Relaxed structures from a DFT study of atomic N adsorbed on Si/Ti-terminated C54-TiSi2(131) (axes a < b < c)

They can include metastable forms and reference structures, such as a clean host or a free molecule. Learned potentials proposed many of the starting structures, and made any amorphous part.

A slab (NSi48Ti24), relaxed in rev-vdW-DF2 with the first 36 atoms held:
73
Lattice="11.2998 0 0 -0.3276 9.7828 0 0 0 22.5" pbc="T T F"
Ti 2.534 0.134 6.02
Si -0.004 1.211 6
Si 8.731 2.317 6.04
Ti 6.192 3.394 6.02
Si 3.653 4.472 6
Si 1.088 5.578 6.04
Ti 9.849 6.655 6.02
Si 7.311 7.733 6
Si 4.746 8.839 6.04
Si 6.667 0.95 6.576
Si 4.103 2.057 6.615
Ti 1.564 3.134 6.596
Si 10.325 4.211 6.576
Si 7.76 5.317 6.615
Ti 5.221 6.395 6.596
Si 2.682 7.472 6.576
Si 0.117 8.578 6.615
Ti 8.879 9.656 6.596
Si 4.083 0.167 8.302
Si 1.518 1.274 8.342
Ti 10.279 2.351 8.322
Si 7.74 3.428 8.302
Si 5.175 4.535 8.342
Ti 2.636 5.612 8.322
Si 0.098 6.689 8.302
Si 8.832 7.796 8.342
Ti 6.294 8.873 8.322
Si 8.189 1.013 8.918
Ti 5.651 2.09 8.898
Si 3.112 3.168 8.878
Si 0.547 4.274 8.918
Ti 9.308 5.351 8.898
Si 6.769 6.428 8.878
Si 4.204 7.535 8.918
Ti 1.666 8.612 8.898
Si 10.427 9.69 8.878
Si 0.506 2.391 10.624
Si 4.172 5.651 10.616
Si 7.832 8.905 10.612
Si 5.599 0.255 10.678
Ti 3.045 1.328 10.68
Si 9.25 3.514 10.679
Ti 6.698 4.589 10.679
Si 1.601 6.763 10.659
Ti 10.35 7.844 10.66
Si 3.22 8.648 11.138
Ti 9.724 1.042 11.222
Si 7.22 2.154 11.182
Ti 2.079 4.292 11.231
Si 10.87 5.403 11.189
Ti 5.738 7.571 11.233
Si 0.929 0.011 11.261
Si 4.598 3.273 11.296
Si 8.263 6.521 11.287
Si 0.619 7.811 12.8
Ti 7.169 0.287 12.873
Si 4.675 1.313 12.886
Ti 10.794 3.524 12.881
Si 8.338 4.536 12.904
Si 5.672 5.706 12.943
Si 1.979 2.435 12.986
Ti 3.139 6.885 13.022
Si 9.309 8.988 12.995
Si 11.253 1.039 13.525
Si 8.744 2.114 13.545
Ti 6.199 3.273 13.471
Si 3.619 4.291 13.49
Si 1.07 5.381 13.511
Ti 9.862 6.511 13.461
Si 7.341 7.564 13.499
Ti 2.264 9.655 13.512
Si 4.947 8.714 13.569
N 3.446 8.309 14.329

A slab (NSi48Ti24), relaxed in rev-vdW-DF2 with the first 36 atoms held:
73
Lattice="11.2998 0 0 -0.3276 9.7828 0 0 0 22.5" pbc="T T F"
Ti 2.534 0.134 6.02
Si -0.004 1.211 6
Si 8.731 2.317 6.04
Ti 6.192 3.394 6.02
Si 3.653 4.472 6
Si 1.088 5.578 6.04
Ti 9.849 6.655 6.02
Si 7.311 7.733 6
Si 4.746 8.839 6.04
Si 6.667 0.95 6.576
Si 4.103 2.057 6.615
Ti 1.564 3.134 6.596
Si 10.325 4.211 6.576
Si 7.76 5.317 6.615
Ti 5.221 6.395 6.596
Si 2.682 7.472 6.576
Si 0.117 8.578 6.615
Ti 8.879 9.656 6.596
Si 4.083 0.167 8.302
Si 1.518 1.274 8.342
Ti 10.279 2.351 8.322
Si 7.74 3.428 8.302
Si 5.175 4.535 8.342
Ti 2.636 5.612 8.322
Si 0.098 6.689 8.302
Si 8.832 7.796 8.342
Ti 6.294 8.873 8.322
Si 8.189 1.013 8.918
Ti 5.651 2.09 8.898
Si 3.112 3.168 8.878
Si 0.547 4.274 8.918
Ti 9.308 5.351 8.898
Si 6.769 6.428 8.878
Si 4.204 7.535 8.918
Ti 1.666 8.612 8.898
Si 10.427 9.69 8.878
Si 0.521 2.398 10.616
Si 4.158 5.64 10.596
Si 7.825 8.899 10.634
Si 5.604 0.253 10.68
Ti 3.06 1.325 10.683
Si 9.256 3.523 10.684
Ti 6.697 4.572 10.669
Si 1.597 6.786 10.68
Ti 10.364 7.845 10.661
Ti 9.729 1.059 11.204
Si 7.223 2.126 11.182
Ti 2.074 4.319 11.249
Si 10.884 5.411 11.182
Si 8.277 6.485 11.197
Ti 5.725 7.559 11.212
Si 3.234 8.659 11.174
Si 0.96 0.009 11.266
Si 4.595 3.264 11.323
Ti 7.204 0.218 12.896
Si 4.717 1.26 12.944
Ti 10.797 3.551 12.886
Si 8.323 4.553 12.926
Si 5.609 5.633 12.931
Ti 3.137 6.782 12.874
Si 9.529 9.055 12.903
Si 2.012 2.454 12.958
Si 0.679 7.822 12.952
Ti 2.548 0.003 13.433
Ti 9.77 6.599 13.435
Si 8.747 2.14 13.487
Ti 6.228 3.224 13.467
Si 1.029 5.447 13.539
Si -0.017 1.14 13.562
Si 3.601 4.317 13.567
Si 4.681 8.671 13.575
Si 6.804 7.527 13.684
N 8.441 8.132 13.935

A slab (NSi48Ti24), relaxed in rev-vdW-DF2 with the first 36 atoms held:
73
Lattice="11.2998 0 0 -0.3276 9.7828 0 0 0 22.5" pbc="T T F"
Ti 2.534 0.134 6.02
Si -0.004 1.211 6
Si 8.731 2.317 6.04
Ti 6.192 3.394 6.02
Si 3.653 4.472 6
Si 1.088 5.578 6.04
Ti 9.849 6.655 6.02
Si 7.311 7.733 6
Si 4.746 8.839 6.04
Si 6.667 0.95 6.576
Si 4.103 2.057 6.615
Ti 1.564 3.134 6.596
Si 10.325 4.211 6.576
Si 7.76 5.317 6.615
Ti 5.221 6.395 6.596
Si 2.682 7.472 6.576
Si 0.117 8.578 6.615
Ti 8.879 9.656 6.596
Si 4.083 0.167 8.302
Si 1.518 1.274 8.342
Ti 10.279 2.351 8.322
Si 7.74 3.428 8.302
Si 5.175 4.535 8.342
Ti 2.636 5.612 8.322
Si 0.098 6.689 8.302
Si 8.832 7.796 8.342
Ti 6.294 8.873 8.322
Si 8.189 1.013 8.918
Ti 5.651 2.09 8.898
Si 3.112 3.168 8.878
Si 0.547 4.274 8.918
Ti 9.308 5.351 8.898
Si 6.769 6.428 8.878
Si 4.204 7.535 8.918
Ti 1.666 8.612 8.898
Si 10.427 9.69 8.878
Si 0.519 2.391 10.616
Si 4.176 5.648 10.601
Si 7.823 8.908 10.641
Si 5.595 0.251 10.692
Ti 3.045 1.323 10.69
Si 9.271 3.523 10.668
Ti 6.701 4.585 10.672
Si 1.603 6.774 10.67
Ti 10.364 7.844 10.654
Ti 9.741 1.046 11.201
Si 7.242 2.163 11.16
Ti 2.083 4.304 11.215
Si 10.88 5.418 11.184
Si 3.236 8.661 11.19
Si 4.603 3.265 11.262
Si 8.268 6.534 11.251
Ti 5.734 7.557 11.3
Si 0.619 9.779 11.276
Ti 7.137 0.311 12.91
Si 4.658 1.299 12.892
Ti 10.793 3.542 12.873
Si 8.352 4.516 12.872
Si 5.558 5.636 12.936
Ti 3.122 6.738 12.852
Si 0.688 7.807 12.903
Si 9.371 8.977 12.922
Si 1.958 2.473 12.976
Ti 2.532 0.013 13.441
Ti 6.227 3.228 13.444
Ti 9.834 6.54 13.449
Si -0.033 1.076 13.492
Si 8.778 2.113 13.504
Si 3.59 4.282 13.527
Si 1.079 5.373 13.531
Si 7.317 7.24 13.621
Si 4.546 8.616 13.663
N 6.266 8.605 14.042
